Relaxed structures: Ta3GaC2

One point defect at a time was put into Ta3GaC2: C vacancy; Ga vacancy; Ta vacancy (3-fold site). The perfect cell has 48 atoms. Its lattice was held, and the atoms relaxed.

A neutral C vacancy in Ta3GaC2 (P63/mmc), 48-atom cell, relaxed in r2SCAN:
{"group": "P3m1", "cell": {"a": 6.187, "c": 18.984}, "sites": [["C", "1a", 0, 0, 0.9307], ["C", "1c", "2/3", "1/3", 0.0691], ["C", "1c", "2/3", "1/3", 0.4331], ["C", "3d", 0, 0.5, 0.9309], ["C", "3d", 0.0018, 0.5009, 0.5692], ["C", "3d", 0.1667, 0.3333, 0.069], ["C", "3d", 0.1676, 0.3351, 0.4309], ["Ga", "1b", "1/3", "2/3", 0.2513], ["Ga", "1b", "1/3", "2/3", 0.7473], ["Ga", "3d", 0.3321, 0.1661, 0.2509], ["Ga", "3d", 0.3359, 0.168, 0.7491], ["Ta", "1a", 0, 0, 0.1356], ["Ta", "1a", 0, 0, 0.3678], ["Ta", "1b", "1/3", "2/3", 0.5012], ["Ta", "1b", "1/3", "2/3", 0.9996], ["Ta", "1c", "2/3", "1/3", 0.6324], ["Ta", "1c", "2/3", "1/3", 0.8651], ["Ta", "3d", 0.0004, 0.5002, 0.1359], ["Ta", "3d", 0.1641, 0.3283, 0.634], ["Ta", "3d", 0.1667, 0.3334, 0.8641], ["Ta", "3d", 0.333, 0.1665, 0.9998], ["Ta", "3d", 0.3373, 0.1687, 0.4995], ["Ta", "3d", 0.5004, 0.0008, 0.3661]]}

A neutral C vacancy in Ta3GaC2 (P63/mmc), 48-atom cell, relaxed in PBEsol:
{"group": "P3m1", "cell": {"a": 6.157, "c": 18.909}, "sites": [["C", "1a", 0, 0, 0.9306], ["C", "1c", "2/3", "1/3", 0.0692], ["C", "1c", "2/3", "1/3", 0.4328], ["C", "3d", 0.0001, 0.5, 0.9307], ["C", "3d", 0.0016, 0.5008, 0.5693], ["C", "3d", 0.1666, 0.3333, 0.0692], ["C", "3d", 0.1674, 0.3349, 0.431], ["Ga", "1b", "1/3", "2/3", 0.2512], ["Ga", "1b", "1/3", "2/3", 0.7473], ["Ga", "3d", 0.3323, 0.1662, 0.2509], ["Ga", "3d", 0.3353, 0.1677, 0.7491], ["Ta", "1a", 0, 0, 0.1354], ["Ta", "1a", 0, 0, 0.3679], ["Ta", "1b", "1/3", "2/3", 0.5011], ["Ta", "1b", "1/3", "2/3", 0.9997], ["Ta", "1c", "2/3", "1/3", 0.6323], ["Ta", "1c", "2/3", "1/3", 0.8652], ["Ta", "3d", 0.0003, 0.5002, 0.1357], ["Ta", "3d", 0.1644, 0.3287, 0.6338], ["Ta", "3d", 0.1667, 0.3334, 0.8643], ["Ta", "3d", 0.333, 0.1665, 0.9998], ["Ta", "3d", 0.3378, 0.1689, 0.4993], ["Ta", "3d", 0.5004, 0.0007, 0.3663]]}

A neutral Ga vacancy in Ta3GaC2 (P63/mmc), 48-atom cell, relaxed in r2SCAN:
{"group": "P-6m2", "cell": {"a": 6.187, "c": 18.984}, "sites": [["C", "2h", "1/3", "2/3", 0.1771], ["C", "2i", "2/3", "1/3", 0.3177], ["C", "6n", 0.1668, 0.3336, 0.3178], ["C", "6n", 0.3351, 0.1675, 0.1794], ["Ga", "1b", 0, 0, 0.5], ["Ga", "3j", 0.0119, 0.5059, 0], ["Ga", "3k", 0.5003, 0.0005, 0.5], ["Ta", "2g", 0, 0, 0.2485], ["Ta", "2h", "1/3", "2/3", 0.3844], ["Ta", "2i", "2/3", "1/3", 0.1126], ["Ta", "6n", 0.1645, 0.3289, 0.1135], ["Ta", "6n", 0.3335, 0.1668, 0.3842], ["Ta", "6n", 0.5001, 0.0003, 0.2477]]}

A neutral Ga vacancy in Ta3GaC2 (P63/mmc), 48-atom cell, relaxed in PBEsol:
{"group": "P-6m2", "cell": {"a": 6.157, "c": 18.909}, "sites": [["C", "2g", 0, 0, 0.1771], ["C", "2h", "1/3", "2/3", 0.3178], ["C", "6n", 0.0012, 0.5006, 0.179], ["C", "6n", 0.3331, 0.1665, 0.318], ["Ga", "1f", "2/3", "1/3", 0.5], ["Ga", "3j", 0.1624, 0.3248, 0], ["Ga", "3k", 0.1669, 0.3338, 0.5], ["Ta", "2g", 0, 0, 0.3841], ["Ta", "2h", "1/3", "2/3", 0.1133], ["Ta", "2i", "2/3", "1/3", 0.2483], ["Ta", "6n", 0.0002, 0.5001, 0.384], ["Ta", "6n", 0.1667, 0.3334, 0.2478], ["Ta", "6n", 0.3364, 0.1682, 0.1138]]}

A neutral Ta vacancy (3-fold site) in Ta3GaC2 (P63/mmc), 48-atom cell, relaxed in r2SCAN:
{"group": "P3m1", "cell": {"a": 6.187, "c": 18.984}, "sites": [["C", "1a", 0, 0, 0.5686], ["C", "1a", 0, 0, 0.9314], ["C", "1c", "2/3", "1/3", 0.0727], ["C", "1c", "2/3", "1/3", 0.4303], ["C", "3d", 0.0001, 0.5001, 0.5687], ["C", "3d", 0.1673, 0.3346, 0.4301], ["C", "3d", 0.1685, 0.337, 0.0707], ["C", "3d", 0.5008, 0.0016, 0.9318], ["Ga", "1b", "1/3", "2/3", 0.2473], ["Ga", "1b", "1/3", "2/3", 0.7511], ["Ga", "3d", 0.3173, 0.1586, 0.246], ["Ga", "3d", 0.3345, 0.1673, 0.751], ["Ta", "1a", 0, 0, 0.364], ["Ta", "1b", "1/3", "2/3", 0.4996], ["Ta", "1b", "1/3", "2/3", 0.9938], ["Ta", "1c", "2/3", "1/3", 0.6355], ["Ta", "1c", "2/3", "1/3", 0.8681], ["Ta", "3d", 0.0081, 0.504, 0.1321], ["Ta", "3d", 0.1663, 0.3327, 0.8668], ["Ta", "3d", 0.1664, 0.3328, 0.6358], ["Ta", "3d", 0.3305, 0.1653, 0.0046], ["Ta", "3d", 0.3331, 0.1665, 0.4989], ["Ta", "3d", 0.5002, 0.0005, 0.364]]}

A neutral Ta vacancy (3-fold site) in Ta3GaC2 (P63/mmc), 48-atom cell, relaxed in PBEsol:
{"group": "P3m1", "cell": {"a": 6.157, "c": 18.909}, "sites": [["C", "1a", 0, 0, 0.5688], ["C", "1a", 0, 0, 0.9315], ["C", "1c", "2/3", "1/3", 0.0724], ["C", "1c", "2/3", "1/3", 0.4301], ["C", "3d", 0.0001, 0.5001, 0.5689], ["C", "3d", 0.1673, 0.3345, 0.4299], ["C", "3d", 0.1674, 0.3349, 0.0712], ["C", "3d", 0.5006, 0.0012, 0.9318], ["Ga", "1b", "1/3", "2/3", 0.2472], ["Ga", "1b", "1/3", "2/3", 0.7512], ["Ga", "3d", 0.3177, 0.1589, 0.2459], ["Ga", "3d", 0.3341, 0.167, 0.7511], ["Ta", "1a", 0, 0, 0.3643], ["Ta", "1b", "1/3", "2/3", 0.4995], ["Ta", "1b", "1/3", "2/3", 0.9948], ["Ta", "1c", "2/3", "1/3", 0.6353], ["Ta", "1c", "2/3", "1/3", 0.8683], ["Ta", "3d", 0.0074, 0.5037, 0.1318], ["Ta", "3d", 0.1664, 0.3327, 0.8672], ["Ta", "3d", 0.1665, 0.3329, 0.6355], ["Ta", "3d", 0.3311, 0.1656, 0.004], ["Ta", "3d", 0.3332, 0.1666, 0.499], ["Ta", "3d", 0.5002, 0.0004, 0.3641]]}
